Relaxed structures: I4/mmm SrO2(001) on R-3m CaGa2As2(10-14)

6 cells of SrO2(001) on 2 of CaGa2As2(10-14), with [1-20] along [1-210]; the film is strained by +4.7% and −3.7% in the plane and +0.0% along its normal. The learned potential PET-MAD placed the film on the substrate, for up to three pairs of terminations. DFT then relaxed up to 6 Å on each side of the interface, with the rest of the substrate held and the rest of the film rigid, and the same atoms of each slab alone.

The interface (32 As, 16 Ca, 32 Ga, 72 O and 36 Sr atoms), relaxed in r2SCAN+rVV10:
188
Lattice="-7.9522 0 0 -3.9761 -9.4823 0 0 0 56" pbc="T T F"
Ga -9.941 -5.887 6.886
Ga -5.965 -5.887 6.886
As -7.953 -4.434 6.868
As -3.977 -4.434 6.868
Ca -5.968 -2.197 7.026
Ca -1.992 -2.197 7.026
As -7.954 -0.082 6.986
As -3.978 -0.082 6.986
Ga -9.941 -8.239 7.552
Ga -5.965 -8.239 7.552
Ga -7.95 -4.209 9.444
Ga -3.973 -4.209 9.444
As -5.962 -2.77 9.939
As -1.986 -2.77 9.939
Ca -7.953 -0.522 9.978
Ca -3.976 -0.522 9.978
As -9.939 -7.789 10.089
As -5.963 -7.789 10.089
Ga -7.951 -6.347 10.6
Ga -3.975 -6.347 10.6
Ga -5.964 -2.535 12.431
Ga -1.988 -2.535 12.431
As -7.952 -1.087 12.942
As -3.976 -1.087 12.942
Ca -9.94 -8.336 13.018
Ca -5.964 -8.336 13.018
As -7.952 -6.103 13.094
As -3.976 -6.103 13.094
Ga -5.964 -4.655 13.605
Ga -1.988 -4.655 13.605
Ga -7.952 -0.868 15.444
Ga -3.976 -0.868 15.444
As -9.94 -8.902 15.955
As -5.964 -8.902 15.955
Ca -7.952 -6.669 16.031
Ca -3.976 -6.669 16.031
As -5.964 -4.436 16.107
As -1.988 -4.436 16.107
Ga -7.952 -2.988 16.618
Ga -3.976 -2.988 16.618
Ga -9.94 -8.683 18.457
Ga -5.964 -8.683 18.457
As -7.952 -7.235 18.968
As -3.976 -7.235 18.968
Ca -9.94 -5.002 19.044
Ca -5.964 -5.002 19.044
As -7.952 -2.768 19.12
As -3.976 -2.768 19.12
Ga -5.964 -1.321 19.631
Ga -1.988 -1.321 19.631
Ga -7.952 -7.016 21.47
Ga -3.976 -7.016 21.47
As -9.94 -5.568 21.981
As -5.964 -5.568 21.981
Ca -7.952 -3.334 22.057
Ca -3.976 -3.334 22.057
As -5.964 -1.101 22.133
As -1.988 -1.101 22.133
Ga -7.952 -9.136 22.643
Ga -3.976 -9.136 22.643
Ga -9.917 -5.353 24.496
Ga -5.959 -5.332 24.487
As -3.95 -3.893 24.934
As -7.938 -3.9 24.989
As -7.97 -8.901 25.124
As -3.982 -8.892 25.116
Ca -5.973 -1.634 25.16
Ca -1.959 -1.627 25.163
Ga -5.984 -7.504 25.617
Ga -9.964 -7.498 25.694
Ga -3.883 -3.496 27.4
Ga -7.899 -3.583 27.526
As -5.994 -7.261 28.036
As -5.885 -2.206 28.03
As -1.909 -2.18 28.071
As -10.044 -7.267 28.152
Ga -8.064 -5.893 28.472
Ga -4.096 -5.758 28.496
Ca -3.886 -0.016 28.488
Ca -7.835 -0.094 28.99
O -4.482 -5.187 30.146
O -8.081 -5.531 30.373
O -3.753 -0.271 30.79
O -4.244 -8.382 30.874
O -6.938 -1.569 30.921
O -2.165 -3.154 31.127
Sr -4.679 -2.845 31.117
Sr -6.165 -6.729 31.422
O -8.698 -6.303 31.504
Sr -9.806 -8.822 31.854
Sr -1.481 -0.882 31.925
Sr -3.067 -5.43 31.95
Sr -7.841 -3.773 31.983
O -7.411 -9.009 32.063
O -4.082 -7.852 32.259
O -7.01 -1.429 32.427
O -5.619 -4.608 32.513
O -2.423 -3.108 32.608
O -9.821 -8.568 34.326
O -6.606 -7.15 34.314
O -3.151 -5.63 34.345
O -4.531 -2.172 34.326
O -1.223 -0.716 34.338
O -8.001 -3.983 34.352
Sr -5.546 -4.679 34.87
Sr -7.539 -9.433 35.099
Sr -4.257 -7.868 35.078
Sr -2.295 -3.114 35.098
Sr -6.85 -1.554 35.073
Sr -8.823 -6.276 35.234
O -9.861 -8.645 35.816
O -6.548 -7.064 35.816
O -3.234 -5.484 35.816
O -7.873 -3.903 35.816
O -4.56 -2.323 35.816
O -1.246 -0.743 35.816
O -7.542 -9.435 37.638
O -4.228 -7.854 37.638
O -8.867 -6.274 37.638
O -5.554 -4.694 37.638
O -2.24 -3.113 37.638
O -6.879 -1.533 37.638
Sr -9.861 -8.645 38.387
Sr -6.548 -7.064 38.387
Sr -3.234 -5.484 38.387
Sr -7.873 -3.903 38.387
Sr -4.56 -2.323 38.387
Sr -1.246 -0.743 38.387
O -7.542 -9.435 39.136
O -4.228 -7.854 39.136
O -8.867 -6.274 39.136
O -5.554 -4.694 39.136
O -2.24 -3.113 39.136
O -6.879 -1.533 39.136
O -9.861 -8.645 40.958
O -6.548 -7.064 40.958
O -3.234 -5.484 40.958
O -7.873 -3.903 40.958
O -4.56 -2.323 40.958
O -1.246 -0.743 40.958
Sr -7.542 -9.435 41.707
Sr -4.228 -7.854 41.707
Sr -8.867 -6.274 41.707
Sr -5.554 -4.694 41.707
Sr -2.24 -3.113 41.707
Sr -6.879 -1.533 41.707
O -9.861 -8.645 42.456
O -6.548 -7.064 42.456
O -3.234 -5.484 42.456
O -7.873 -3.903 42.456
O -4.56 -2.323 42.456
O -1.246 -0.743 42.456
O -7.542 -9.435 44.278
O -4.228 -7.854 44.278
O -8.867 -6.274 44.278
O -5.554 -4.694 44.278
O -2.24 -3.113 44.278
O -6.879 -1.533 44.278
Sr -9.872 -8.65 45.019
Sr -6.558 -7.069 45.019
Sr -3.245 -5.489 45.019
Sr -7.884 -3.909 45.019
Sr -4.57 -2.328 45.019
Sr -1.257 -0.748 45.019
O -7.552 -9.439 45.768
O -4.238 -7.859 45.768
O -8.877 -6.279 45.768
O -5.564 -4.698 45.768
O -2.25 -3.118 45.768
O -6.889 -1.538 45.768
O -9.86 -8.649 47.601
O -6.546 -7.069 47.601
O -3.233 -5.488 47.601
O -7.872 -3.908 47.601
O -4.558 -2.328 47.601
O -1.245 -0.747 47.601
Sr -7.546 -9.45 48.312
Sr -4.233 -7.87 48.312
Sr -8.872 -6.29 48.312
Sr -5.558 -4.709 48.312
Sr -2.245 -3.129 48.312
Sr -6.884 -1.548 48.312
O -9.867 -8.663 49.108
O -6.554 -7.082 49.108
O -3.241 -5.502 49.108
O -7.879 -3.921 49.108
O -4.566 -2.341 49.108
O -1.253 -0.761 49.108

The strained slab of I4/mmm SrO2(001) alone (72 O and 36 Sr atoms), relaxed in r2SCAN+rVV10:
108
Lattice="-7.9522 0 0 -3.9761 -9.4823 0 0 0 32" pbc="T T F"
O -7.532 -9.458 6.958
O -4.218 -7.875 6.958
O -8.856 -6.295 6.958
O -5.543 -4.714 6.958
O -2.23 -3.136 6.958
O -6.87 -1.556 6.958
Sr -9.849 -8.661 7.758
Sr -6.536 -7.081 7.758
Sr -3.222 -5.501 7.758
Sr -7.861 -3.92 7.758
Sr -4.548 -2.34 7.757
Sr -1.234 -0.759 7.758
O -7.528 -9.445 8.459
O -4.215 -7.867 8.46
O -8.855 -6.287 8.459
O -5.541 -4.707 8.459
O -2.227 -3.124 8.459
O -6.865 -1.544 8.459
O -9.848 -8.648 10.284
O -6.535 -7.067 10.284
O -3.221 -5.486 10.284
O -7.86 -3.907 10.284
O -4.547 -2.326 10.284
O -1.234 -0.746 10.284
Sr -7.53 -9.447 11.021
Sr -4.217 -7.867 11.021
Sr -8.856 -6.286 11.021
Sr -5.542 -4.706 11.021
Sr -2.229 -3.126 11.021
Sr -6.868 -1.545 11.021
O -9.85 -8.662 11.768
O -6.536 -7.082 11.768
O -3.223 -5.501 11.768
O -7.862 -3.921 11.768
O -4.548 -2.34 11.768
O -1.235 -0.76 11.768
O -7.53 -9.452 13.591
O -4.217 -7.872 13.591
O -8.856 -6.291 13.591
O -5.542 -4.711 13.591
O -2.229 -3.131 13.591
O -6.868 -1.55 13.591
Sr -9.85 -8.662 14.34
Sr -6.536 -7.082 14.34
Sr -3.223 -5.501 14.34
Sr -7.862 -3.921 14.34
Sr -4.548 -2.34 14.34
Sr -1.235 -0.76 14.34
O -7.53 -9.452 15.089
O -4.217 -7.872 15.089
O -8.856 -6.291 15.089
O -5.542 -4.711 15.089
O -2.229 -3.131 15.089
O -6.868 -1.55 15.089
O -9.85 -8.662 16.911
O -6.536 -7.082 16.911
O -3.223 -5.501 16.911
O -7.862 -3.921 16.911
O -4.548 -2.34 16.911
O -1.235 -0.76 16.911
Sr -7.53 -9.452 17.66
Sr -4.217 -7.872 17.66
Sr -8.856 -6.291 17.66
Sr -5.542 -4.711 17.66
Sr -2.229 -3.131 17.66
Sr -6.868 -1.55 17.66
O -9.85 -8.662 18.409
O -6.536 -7.082 18.409
O -3.223 -5.501 18.409
O -7.862 -3.921 18.409
O -4.548 -2.34 18.409
O -1.235 -0.76 18.409
O -7.53 -9.452 20.231
O -4.217 -7.872 20.231
O -8.856 -6.291 20.231
O -5.542 -4.711 20.231
O -2.229 -3.131 20.231
O -6.868 -1.55 20.231
Sr -9.86 -8.667 20.972
Sr -6.547 -7.087 20.972
Sr -3.234 -5.506 20.972
Sr -7.872 -3.926 20.972
Sr -4.559 -2.345 20.972
Sr -1.246 -0.765 20.972
O -7.54 -9.457 21.721
O -4.227 -7.876 21.721
O -8.866 -6.296 21.721
O -5.552 -4.716 21.721
O -2.239 -3.135 21.721
O -6.878 -1.555 21.721
O -9.848 -8.666 23.553
O -6.535 -7.086 23.553
O -3.221 -5.506 23.553
O -7.86 -3.925 23.553
O -4.547 -2.345 23.553
O -1.233 -0.765 23.553
Sr -7.535 -9.468 24.265
Sr -4.222 -7.887 24.265
Sr -8.86 -6.307 24.265
Sr -5.547 -4.726 24.265
Sr -2.233 -3.146 24.265
Sr -6.872 -1.566 24.265
O -9.856 -8.68 25.06
O -6.543 -7.1 25.06
O -3.229 -5.519 25.06
O -7.868 -3.939 25.06
O -4.555 -2.358 25.06
O -1.241 -0.778 25.06
